Relaxed structures: amorphous Sn35In26Ga24Si15 oxide

A learned potential made each cell by melting and quenching, and DFT then relaxed it at 0 K.

A cell of the glass, with its volume free (Ga9In9O63Si5Sn13), relaxed in r2SCAN+rVV10:
99
Lattice="10.6604 0 0 0 10.6604 0 0 0 10.6604" pbc="T T T"
Sn 8.361 0.731 0.13
O 3.266 4.882 0.077
O 9.319 9.618 0.297
Sn 1.739 6.126 0.518
O 0.127 4.818 0.558
In 5.585 6.473 0.603
O 9.686 2.099 0.678
O 1.899 8.157 0.706
Sn 3.661 9.093 0.795
O 7.054 7.884 0.98
In 0.477 9.553 1.146
O 7.677 4.179 1.222
Ga 4.056 3.491 1.258
O 2.279 0.041 1.442
O 5.144 10.32 1.375
In 9.066 5.724 1.62
In 0.478 3.128 1.844
O 10.221 7.43 1.982
O 7.863 0.506 2.088
O 4.801 5.12 2.164
O 4.438 7.779 2.193
O 5.418 2.574 2.325
O 2.63 2.788 2.273
O 2.063 5.917 2.545
In 6.498 9.288 2.497
Si 2.435 1.183 2.652
O 7.386 5.962 2.948
O 0.866 1.317 3.148
Sn 6.376 4.189 3.13
O 10.068 4.461 3.175
Ga 3.794 6.402 3.285
O 0.182 9.398 3.337
Si 9.797 8.124 3.369
Si 7.945 1.24 3.535
O 8.261 8.594 3.492
O 3.606 0.678 3.579
O 7.911 2.884 3.667
O 6.591 0.636 4.208
Ga 4.967 1.684 4.229
In 0.849 5.564 4.44
O 9.186 0.91 4.478
O 5.903 8.703 4.457
O 5.363 6.113 4.595
O 9.867 7.012 4.561
O 5.147 3.496 4.721
Sn 7.201 7.025 4.658
Sn 0.295 0.148 4.815
Ga 9.143 3.785 4.884
O 2.897 5.972 4.976
O 0.286 3.765 5.436
O 7.794 5.071 5.38
O 2.979 9.005 5.366
O 1.892 0.989 5.622
O 4.906 0.804 5.978
Sn 4.511 4.972 6.018
Sn 6.379 9.937 5.968
O 10.594 9.249 6.083
O 7.774 8.094 6.232
O 0.73 6.609 6.493
O 8.449 2.914 6.622
Sn 2.424 7.546 6.556
Ga 9.619 7.53 6.601
Sn 3.286 10.535 6.693
O 10.345 1.029 6.905
In 1.426 2.752 6.86
O 7.717 0.306 6.956
O 3.129 4.013 7.133
Si 8.771 1.454 7.279
Ga 7.687 4.617 7.312
O 4.051 6.652 7.367
O 5.049 9.399 7.443
O 5.82 4.491 7.479
O 9.108 5.871 7.468
O 2.106 9.161 7.859
O 2.668 1.387 7.998
Sn 0.235 9.912 8.004
O 0.204 3.538 8.437
Ga 5.083 7.837 8.428
O 9.53 8.524 8.369
O 9.015 1.404 8.909
O 6.698 7.194 8.923
In 4.13 4.11 8.953
Sn 10.157 5.349 9.098
O 8.224 4.148 9.193
O 1.2 6.364 9.272
O 0.697 0.251 9.669
Ga 10.616 2.189 9.69
O 7.079 10.149 9.83
O 3.654 10.335 9.822
Ga 2.515 1.15 9.855
Sn 8.085 8.26 9.886
O 4.292 7.667 10.116
In 5.412 0.694 10.229
O 5.786 4.59 10.248
O 4.127 2.38 10.27
O 9.044 6.54 10.32
O 6.909 2.159 10.377
Si 7.197 3.773 10.395
O 1.519 2.486 10.635

A cell of the glass, with its volume free (Ga8In10O63Si6Sn12), relaxed in r2SCAN+rVV10:
99
Lattice="10.835 0 0 0 10.835 0 0 0 10.835" pbc="T T T"
O 9.417 8.018 0.16
O 3.225 2.342 0.416
O 0.957 9.271 0.602
Si 3.691 0.795 0.72
O 8.155 2.46 0.76
O 5.877 3.765 0.844
O 8.23 5.243 0.76
O 5.34 0.981 0.908
Sn 1.628 3.403 0.863
O 5.8 6.964 0.927
Si 4.361 7.685 1.036
O 10.677 4.357 1.094
O 4.654 9.219 1.416
In 6.464 10.096 1.633
O 10.139 0.199 1.723
O 2.789 0.234 1.916
In 8.651 6.983 2.007
O 3.398 6.968 2.162
Sn 7.392 3.75 2.288
Sn 1.085 10.199 2.364
O 1.9 4.823 2.483
O 7.909 8.846 2.454
O 1.045 2.45 2.6
O 7.615 0.652 2.754
Sn 10.739 4.33 3.09
O 4.444 4.649 3.087
Si 3.169 5.66 3.098
Ga 9.042 10.203 3.125
O 7.36 5.598 3.196
O 10.231 6.245 3.213
O 10.528 9.005 3.274
O 8.999 3.377 3.475
O 6.323 2.575 3.57
O 3.829 1.537 4.048
O 1.229 0.146 4.186
Si 7.245 1.186 4.33
O 5.366 7.508 4.268
Sn 1.78 2.047 4.481
O 6.019 0.1 4.613
Sn 4.744 3.388 4.562
O 2.766 6.023 4.639
O 8.729 0.272 4.783
In 10.653 7.589 4.835
O 0.375 3.551 4.888
Sn 6.781 6.371 4.933
Si 4.552 0.487 5.139
O 8.503 7.529 5.167
O 1.744 8.315 5.238
O 2.941 3.417 5.448
In 3.744 7.826 5.41
O 3.634 10.04 5.377
O 7.437 2.135 5.711
O 5.71 4.707 5.744
In 9.317 3.033 5.799
Sn 1.546 10.076 6.086
In 1.734 4.883 6.268
O 0.132 6.146 6.301
O 1.216 1.236 6.379
O 4.706 1.459 6.434
O 10.441 9.442 6.364
O 8.331 4.729 6.625
Ga 9.215 10.8 6.555
O 6.59 7.29 6.811
Ga 8.299 8.097 6.91
O 9.511 1.54 7.406
O 0.115 3.721 7.417
In 6.54 3.964 7.523
O 4.046 7.554 7.474
O 7.939 9.815 7.48
Ga 9.837 5.365 7.551
O 2.573 10.091 7.813
O 2.877 5.174 8.005
Si 5.519 7.33 8.062
O 9.128 7.112 8.16
In 4.011 0.798 8.26
Sn 0.493 1.854 8.276
O 2.461 2.204 8.554
O 5.751 5.809 8.694
O 6.069 0.766 9.009
O 5.072 3.135 8.95
Ga 3.324 3.716 9.097
O 6.036 8.463 9.094
Ga 6.98 10.013 9.06
O 1.109 7.474 9.179
O 0.129 10.696 9.245
O 7.656 3.54 9.292
O 10.145 5.241 9.434
Ga 2.54 6.342 9.432
Ga 10.21 7.077 9.665
In 2.065 9.343 9.669
O 0.169 2.558 10.179
O 3.496 10.804 10.165
Sn 6.389 2.228 10.417
O 3.495 7.621 10.428
Sn 9.357 3.749 10.524
O 2.586 4.752 10.494
In 6.371 5.465 10.595
O 7.897 10.376 10.637
Sn 9.9 10.04 10.825

A cell of the glass, with its volume free (Ga9In9O63Si5Sn13), relaxed in r2SCAN+rVV10:
99
Lattice="10.8172 0 0 0 10.8172 0 0 0 10.8172" pbc="T T T"
Si 5.322 4.674 0.121
O 3.007 1.879 0.32
O 2.235 5.875 0.547
O 0.543 10.448 0.571
In 4.97 1.196 0.69
O 8.578 2.425 0.83
In 2.535 3.849 0.775
Ga 3.466 7.288 0.902
O 7.531 7.355 0.896
O 9.675 5.391 1.093
O 4.978 5.952 1.099
O 5.214 3.39 1.161
Sn 0.48 6.595 1.389
Sn 10.227 3.503 1.536
In 8.011 9.278 1.493
O 1.936 8.04 1.704
O 6.635 0.193 1.804
O 4.72 8.279 1.839
Si 0.129 0.167 2.024
O 0.521 1.76 1.984
Ga 6.22 7.045 2.153
O 9.347 10.746 2.235
O 3.994 0.421 2.409
O 0.933 4.679 2.352
Sn 8.002 1.497 2.642
O 3.069 3.519 3.004
O 10.51 7.529 3.023
Sn 5.134 9.746 3.148
In 2.36 1.477 3.234
O 9.174 3.04 3.238
In 5.106 3.926 3.173
O 6.531 5.514 3.196
O 6.833 8.615 3.169
O 1.075 10.487 3.247
O 6.206 2.212 3.566
In 1.617 8.451 3.706
Sn 1.726 4.662 4.298
O 3.492 9.154 4.365
O 7.905 0.675 4.5
O 0.782 2.767 4.454
O 2.625 6.513 4.528
O 10.636 5.228 4.716
Ga 9.955 6.936 4.708
Si 6.44 1.219 4.892
O 5.391 10.759 4.933
Ga 9.804 3.453 5.038
O 4.959 4.528 5.154
Sn 6.737 5.55 5.186
O 2.951 1.356 5.284
O 8.285 6.946 5.429
O 0.321 8.264 5.426
O 8.136 4.097 5.562
O 5.638 7.294 5.601
Ga 3.819 7.075 5.929
Sn 3.472 10.381 5.975
O 2.331 3.906 6.08
O 10.055 1.759 6.158
O 6.27 2.047 6.216
Sn 1.297 2.059 6.317
O 1.327 10.534 6.445
Ga 4.057 4.167 6.738
Si 0.184 9.325 6.672
O 9.459 9.866 6.746
O 3.432 8.611 6.994
O 10.352 4.151 7.089
In 7.166 7.541 7.182
O 6.645 5.375 7.253
O 3.778 5.9 7.387
Sn 9.068 0.81 7.614
Sn 8.499 4.628 7.565
O 4.355 0.129 7.718
O 4.287 2.917 7.971
O 0.478 8.448 8.002
O 7.16 0.057 8.143
Sn 5.754 1.67 8.06
O 7.984 2.522 8.193
O 1.308 2.415 8.264
O 8.682 6.654 8.307
O 6.074 8.561 8.583
Ga 0.339 4.034 8.808
O 1.226 5.579 8.938
Sn 3.927 9.271 8.881
O 10.356 0.33 9.101
Ga 2.963 5.917 9.074
Si 6.747 9.838 9.388
O 9.231 4.291 9.499
O 2.197 10.083 9.503
Sn 0.266 9.288 9.747
O 3.567 7.564 9.84
In 1.408 1.243 9.986
O 6.226 1.949 9.994
O 4.013 4.596 9.986
Ga 7.787 3.061 10.077
O 5.31 10.249 10.149
O 6.817 4.724 10.316
In 8.631 6.303 10.33
O 8.063 9.656 10.255
O 0.622 3.256 10.662
O 10.337 7.768 10.798

A cell of the glass, with its volume free (Ga9In9O65Si6Sn13), relaxed in r2SCAN+rVV10:
102
Lattice="10.7844 0 0 0 10.7844 0 0 0 10.7844" pbc="T T T"
O 7.33 7.998 0.021
O 4.914 2.141 0.176
Sn 10.62 9.842 0.637
Si 10.015 3.531 0.666
O 0.829 3.73 0.67
O 9.325 5.041 0.777
O 1.698 6.169 1.087
Ga 7.494 5.235 1.21
O 6.434 3.742 1.424
O 3.655 4.32 1.436
O 9.786 8.119 1.354
O 5.886 9.152 1.787
O 9.661 2.583 1.925
Sn 7.863 8.414 1.925
O 2.983 1.629 1.999
Sn 4.797 2.701 2.129
O 8.684 10.354 2.238
Sn 1.83 4.548 2.292
O 5.943 0.888 2.444
O 0.796 10.037 2.376
O 7.422 6.505 2.538
Si 5.23 10.222 2.827
O 3.596 10.106 2.879
Ga 7.792 0.942 3.17
O 0.098 5.086 3.347
Sn 1.592 0.865 3.356
O 1.308 2.913 3.505
O 7.89 2.701 3.682
O 4.363 7.452 3.715
Sn 9.921 3.209 3.782
O 1.617 7.087 3.914
Sn 2.83 8.616 4.007
O 7.804 8.588 3.995
In 10.106 9.417 3.96
O 10.41 0.953 4.128
O 4.742 2.774 4.146
O 2.923 4.807 4.158
Si 0.319 6.317 4.42
O 9.852 7.315 4.375
O 5.671 10.101 4.381
O 8.62 4.884 4.715
Sn 7.598 6.638 4.692
Ga 4.227 5.978 4.755
O 1.3 9.753 4.776
O 7.896 0.578 5.046
Ga 2.932 3.164 4.994
O 5.967 5.355 4.966
O 2.634 1.311 5.066
In 6.668 3.375 5.247
In 4.493 0.596 5.547
O 10.333 3.112 5.703
O 3.473 9.409 5.818
Sn 7.273 9.636 5.812
O 0.522 5.661 5.971
O 6.31 7.861 5.965
O 9.366 9.484 6.048
In 9.779 0.978 6.202
O 3.508 6.65 6.447
O 5.701 1.996 6.457
Sn 9.464 4.739 6.591
O 8.553 6.616 6.704
O 3.08 3.531 6.817
Ga 1.726 9.647 6.761
O 7.833 3.569 7.038
O 0.764 8.046 6.98
Sn 4.647 8.271 7.124
O 5.629 10.186 7.071
Ga 1.787 6.49 7.256
O 0.713 0.264 7.365
Ga 9.717 8.057 7.355
O 7.972 0.452 7.789
O 9.711 2.211 7.899
O 8.045 8.789 8.123
Sn 6.08 1.119 8.22
O 2.968 8.889 8.17
Si 3.394 3.01 8.304
O 4.133 1.517 8.465
Si 8.583 3.164 8.649
O 9.225 4.712 8.632
O 5.656 7.674 8.731
O 1.739 5.995 9.002
In 7.668 6.717 8.959
Si 8.092 10.137 9.017
In 0.346 1.462 9.097
O 9.707 7.222 9.082
O 2.101 2.644 9.24
O 7.062 2.642 9.229
O 4.302 4.14 9.163
O 6.607 10.437 9.728
O 9.39 10.425 9.921
Ga 2.703 8.702 9.994
O 9.418 2.742 10.168
Ga 5.855 3.648 10.3
O 6.739 5.337 10.252
In 3.198 5.528 10.449
O 0.983 8.558 10.416
Sn 5.497 8.766 10.497
O 3.897 10.05 10.531
In 0.075 6.595 10.639
O 1.063 0.539 10.745
In 3.076 1.205 10.701
O 3.919 7.473 10.742

A cell of the glass, with its volume free (Ga8In10O63Si5Sn13), relaxed in r2SCAN+rVV10:
99
Lattice="10.8112 0 0 0 10.8112 0 0 0 10.8112" pbc="T T T"
O 7.774 5.523 0.097
O 5.211 9.031 0.081
O 6.052 2.11 0.232
O 10.114 6.858 0.39
Sn 3.245 9.556 0.401
O 4.66 4.378 0.493
In 6.901 3.944 0.928
Sn 4.059 2.307 0.954
O 9.199 2.327 0.964
O 1.259 9.006 1.034
O 7.469 8.524 1.083
O 2.318 6.223 1.193
O 3.701 0.377 1.43
In 0.621 4.894 1.364
Ga 4.104 5.769 1.623
O 2.228 3.38 1.658
Ga 5.685 8.487 1.882
In 8.976 7.5 2.085
O 3.629 8.459 2.091
O 5.653 6.636 2.227
O 0.268 1.043 2.439
Si 9.88 2.149 2.471
Sn 1.783 7.698 2.615
O 0.178 6.464 2.809
O 10.5 3.636 2.857
O 4.282 2.267 2.977
O 6.663 3.706 2.955
O 8.447 5.795 3.022
O 3.833 5.117 3.341
O 5.96 9.682 3.301
O 8.715 1.688 3.468
Sn 2.762 3.41 3.571
O 0.76 9.094 3.757
In 4.757 0.426 3.88
In 6.61 5.578 3.933
O 8.89 8.76 3.893
Sn 1.119 0.229 4.016
Ga 7.445 2.63 4.331
In 9.928 5.185 4.34
O 2.393 7.077 4.42
O 3.002 10.312 4.607
O 1.838 1.98 4.679
In 7.096 8.99 4.937
O 5.843 1.915 5.029
Ga 3.744 5.832 5.134
O 10.274 0.147 5.23
O 8.19 4.133 5.292
O 7.165 7.013 5.352
Sn 10.226 8.717 5.405
O 3.2 3.992 5.459
O 0.742 4.499 5.519
Sn 2.759 8.57 5.742
O 5.482 4.919 5.756
O 10.287 6.765 5.779
O 4.532 7.434 5.762
O 5.782 10.087 6.097
O 8.215 1.718 6.312
Ga 5.218 3.124 6.286
Si 9.697 1.113 6.416
O 1.025 9.211 6.515
Sn 1.743 2.943 6.563
O 10.633 2.355 6.766
O 8.742 9.033 6.822
O 2.353 6.824 7.006
Sn 0.634 5.751 7.128
In 6.165 6.549 7.107
Sn 8.274 3.68 7.294
O 3.846 2.653 7.425
O 1.971 1.049 7.456
O 3.67 9.187 7.531
Si 5.248 9.7 7.556
O 9.745 0.21 7.814
O 6.405 2.985 7.788
O 9.886 4.676 7.918
O 1.845 4.321 8.077
O 7.554 5.448 8.116
O 5.992 8.45 8.296
Ga 3.457 7.431 8.363
Si 8.976 9.45 8.419
O 5.159 0.246 8.507
Ga 3.499 1.123 8.575
O 4.612 6.029 8.589
Sn 0.721 0.285 8.797
O 0.085 6.781 8.765
In 3.754 4.231 9.032
In 6.844 1.443 9.212
O 8.451 7.982 9.196
O 7.771 10.32 9.248
O 8.599 2.677 9.257
O 10.486 9.443 9.337
Sn 9.068 5.927 9.469
O 2.488 10.648 9.663
O 3.36 2.412 9.918
O 2.643 7.957 9.894
O 0.246 1.74 9.986
Ga 6.923 8.751 10.092
Si 9.858 2.741 10.318
Sn 0.665 7.929 10.259
O 10.383 4.279 10.492

A cell of the glass, with its volume free (Ga9In9O63Si6Sn12), relaxed in r2SCAN+rVV10:
99
Lattice="10.8843 0 0 0 10.8843 0 0 0 10.8843" pbc="T T T"
O 0.526 1.815 0.241
Sn 6.961 1.906 0.176
O 7.024 8.661 0.425
Ga 5.415 10.117 0.636
Si 3.679 4.014 0.941
Sn 10.802 8.63 0.924
Ga 6.373 5.1 0.984
Ga 10.129 0.678 1.058
O 7.181 3.522 1.216
In 9.551 5.625 1.238
O 4.639 5.23 1.413
O 0.608 6.699 1.365
O 2.995 7.911 1.45
O 6.866 0.467 1.613
O 4.126 2.58 1.56
O 3.867 10.855 1.642
O 2.25 4.431 1.654
O 7.611 6.173 1.825
In 0.746 3 1.899
O 0.39 10.289 2.069
Sn 7.312 8.088 2.351
O 9.399 8.262 2.365
O 5.569 9.156 2.363
Si 3.655 1.328 2.489
O 9.786 1.697 2.649
O 10.339 4.399 2.689
In 2.12 6.221 2.775
Ga 3.791 8.904 2.797
O 2.045 1.566 2.918
In 6.503 0.354 3.599
O 4.63 1.384 3.822
O 3.507 7.287 3.802
Sn 1.181 10.736 3.942
O 3.024 10.027 3.997
O 6.401 7.304 4.091
O 7.808 9.245 4.053
Si 9.463 1.538 4.246
O 9.218 6.46 4.397
Sn 9.694 8.431 4.445
O 0.801 8.748 4.461
Sn 10.231 4.803 4.627
O 1.369 5.203 4.589
O 10.216 0.157 4.698
O 4.664 4.7 4.674
O 7.917 1.358 4.791
Ga 4.809 6.478 4.756
O 5.622 9.968 5.008
O 9.943 2.858 5.082
Si 6.429 8.556 5.23
In 3.956 0.194 5.588
O 1.889 0.892 5.698
O 5.243 7.672 6.124
Sn 4.98 3.707 6.306
O 10.048 8.264 6.392
O 7.496 8.792 6.429
O 7.025 3.675 6.543
O 5.078 1.729 6.637
O 10.549 5.162 6.587
Sn 1.724 5.17 6.67
O 2.735 6.871 6.7
In 1.322 8.498 6.79
O 3.029 3.633 6.891
In 8.06 1.919 6.991
O 3.042 9.827 7.152
Ga 9.784 6.713 7.354
O 6.712 0.112 7.717
Sn 1.871 0.58 7.706
O 5.27 5.206 7.747
Si 7.087 9.429 7.845
In 4.413 7.175 8.041
O 8.167 6.395 8.124
O 0.556 10.055 8.094
O 9.471 1.1 8.241
O 0.404 7.171 8.293
O 8.89 3.626 8.403
Sn 7.125 4.604 8.428
Ga 5.299 1.247 8.535
O 1.007 2.251 8.468
O 1.585 4.76 8.63
O 3.425 1.436 8.713
O 6.124 8.366 8.66
O 8.448 9.179 8.737
Ga 2.651 3.221 8.819
Ga 9.859 10.342 8.945
O 6.386 2.76 9.16
Sn 10.231 2.725 9.579
O 3.151 6.96 9.765
Sn 7.729 7.528 9.839
In 1.002 6.18 9.993
O 6.783 5.719 10.14
O 5.786 0.533 10.208
O 3.588 3.852 10.248
O 4.188 9.269 10.384
O 1.414 8.668 10.474
O 10.598 4.456 10.692
O 9.56 7.228 10.663
Si 2.994 8.292 10.736
O 8.91 1.717 10.811
O 9.871 10.11 10.786
